Relaxed structures: P21/c Pt5Se4(001) on I4/mmm Ca4As2O(001)

2 cells of Pt5Se4(001) on 3 of Ca4As2O(001), with [010] along [010]; the film is strained by +2.9% and −2.3% in the plane and +0.1% along its normal. The learned potential PET-MAD placed the film on the substrate, for up to three pairs of terminations. DFT then relaxed up to 6 Å on each side of the interface, with the rest of the substrate held and the rest of the film rigid, and the same atoms of each slab alone.

The interface (18 As, 36 Ca, 9 O, 30 Pt and 24 Se atoms), relaxed in r2SCAN+rVV10:
117
Lattice="4.5304 0 0 0 13.591 0 0 0 50.4" pbc="T T F"
Ca 0.002 0.004 6.701
Ca 0.002 4.535 6.701
Ca 0.002 9.065 6.701
As 2.263 2.263 7.107
As 2.263 6.793 7.107
As 2.263 11.324 7.107
Ca 2.263 0 9.219
O 4.53 -0.001 9.172
Ca 4.527 2.265 9.222
Ca 2.263 4.53 9.219
O 4.53 4.529 9.172
Ca 4.527 6.795 9.222
Ca 2.263 9.061 9.219
O 4.53 9.06 9.172
Ca 4.527 11.326 9.222
As 2.265 2.265 11.319
As 2.265 6.795 11.319
As 2.265 11.326 11.319
Ca 0 0 11.849
Ca 0 4.53 11.849
Ca 0 9.061 11.849
Ca 2.265 2.265 14.264
Ca 2.265 6.795 14.264
Ca 2.265 11.326 14.264
As 0 0 14.794
As 0 4.53 14.794
As 0 9.061 14.794
Ca 2.265 0 16.896
Ca 0 2.265 16.896
O 2.265 2.265 16.896
Ca 2.265 4.53 16.896
Ca 0 6.795 16.896
O 2.265 6.795 16.896
Ca 2.265 9.061 16.896
Ca 0 11.326 16.896
O 2.265 11.326 16.896
As 0 0 18.998
As 0 4.53 18.998
As 0 9.061 18.998
Ca 2.265 2.265 19.528
Ca 2.265 6.795 19.528
Ca 2.265 11.326 19.528
Ca 0 0 21.943
Ca 0 4.53 21.943
Ca 0 9.061 21.943
As 2.265 2.265 22.473
As 2.265 6.795 22.473
As 2.265 11.326 22.473
O 4.495 4.521 24.423
O 0.031 9.062 24.427
Ca 2.23 4.563 24.52
Ca 0.001 6.788 24.507
Ca 2.296 9.013 24.507
Ca 2.252 0.005 24.608
Ca 4.493 2.291 24.58
Ca 0.026 11.298 24.591
O 4.517 13.59 24.665
As 2.27 6.793 26.5
As 2.142 2.37 26.722
As 2.369 11.185 26.702
Ca 0.126 8.951 27.139
Ca 4.476 0.04 27.196
Ca 4.391 4.599 27.159
Pt 2.363 3.39 29.192
Pt 2.372 10.33 29.19
Se 1.056 5.449 29.508
Se 0.979 12.276 29.512
Se 3.727 1.43 29.636
Se 3.679 8.268 29.63
Pt 3.848 4.556 31.086
Pt 2.309 6.902 31.14
Pt 0.83 9.186 31.138
Pt 3.865 11.389 31.138
Pt 2.303 0.099 31.155
Pt 0.801 2.347 31.199
Se 2.482 3.268 32.684
Se 0.621 5.981 32.68
Se 2.497 10.064 32.682
Se 0.624 12.777 32.7
Pt 3.812 1.214 33.035
Pt 3.825 8.024 33.006
Pt 1.562 4.645 34.697
Pt 1.562 11.44 34.697
Se 2.911 6.68 35.008
Se 2.911 13.476 35.008
Se 0.233 2.604 35.072
Se 0.233 9.4 35.072
Pt 1.602 1.287 36.618
Pt 3.102 3.534 36.594
Pt 0.068 5.779 36.578
Pt 1.602 8.082 36.618
Pt 3.102 10.33 36.594
Pt 0.068 12.575 36.578
Se 1.441 4.465 38.121
Se 1.441 11.261 38.121
Se 3.292 0.391 38.188
Se 3.292 7.186 38.188
Pt 0.107 2.426 38.498
Pt 0.107 9.222 38.498
Pt 2.372 5.838 40.176
Pt 2.372 12.634 40.176
Se 0.995 1.046 40.505
Se 3.689 3.78 40.492
Se 0.995 7.841 40.505
Se 3.689 10.575 40.492
Pt 2.292 2.426 42.045
Pt 0.881 4.728 42.014
Pt 2.292 9.221 42.045
Pt 0.881 11.523 42.014
Pt 3.862 0.147 42.102
Pt 3.862 6.943 42.102
Se 0.678 1.566 43.739
Pt 3.851 3.572 43.735
Se 2.488 5.591 43.655
Se 0.678 8.362 43.739
Pt 3.851 10.367 43.735
Se 2.488 12.386 43.655

The strained slab of P21/c Pt5Se4(001) alone (30 Pt and 24 Se atoms), relaxed in r2SCAN+rVV10:
54
Lattice="4.5304 0 0 0 13.591 0 0 0 28" pbc="T T F"
Pt 2.317 3.495 6.833
Pt 2.317 10.291 6.833
Se 0.949 5.482 6.862
Se 0.949 12.278 6.862
Se 3.663 1.482 6.964
Se 3.663 8.277 6.964
Pt 2.293 0.118 8.502
Pt 2.293 6.913 8.502
Pt 0.752 2.356 8.581
Pt 3.851 4.628 8.554
Pt 0.752 9.152 8.581
Pt 3.851 11.424 8.554
Se 2.458 3.273 10.102
Se 0.622 6.009 10.075
Se 2.458 10.068 10.102
Se 0.622 12.804 10.075
Pt 3.775 1.217 10.425
Pt 3.775 8.012 10.425
Pt 1.522 4.638 12.1
Pt 1.522 11.434 12.1
Se 2.87 6.674 12.412
Se 2.87 13.469 12.412
Se 0.192 2.598 12.476
Se 0.192 9.393 12.476
Pt 1.561 1.28 14.022
Pt 3.062 3.528 13.998
Pt 0.027 5.773 13.982
Pt 1.561 8.076 14.022
Pt 3.062 10.324 13.998
Pt 0.027 12.568 13.982
Se 1.4 4.459 15.525
Se 1.4 11.255 15.525
Se 3.251 0.385 15.591
Se 3.251 7.18 15.591
Pt 0.066 2.42 15.901
Pt 0.066 9.215 15.901
Pt 2.332 5.832 17.58
Pt 2.332 12.627 17.58
Se 0.954 1.039 17.909
Se 3.649 3.773 17.895
Se 0.954 7.835 17.909
Se 3.649 10.569 17.895
Pt 2.251 2.419 19.449
Pt 0.841 4.721 19.417
Pt 2.251 9.215 19.449
Pt 0.841 11.517 19.417
Pt 3.821 0.141 19.506
Pt 3.821 6.936 19.506
Se 0.638 1.56 21.143
Pt 3.81 3.566 21.139
Se 2.447 5.585 21.059
Se 0.638 8.355 21.143
Pt 3.81 10.361 21.139
Se 2.447 12.38 21.059
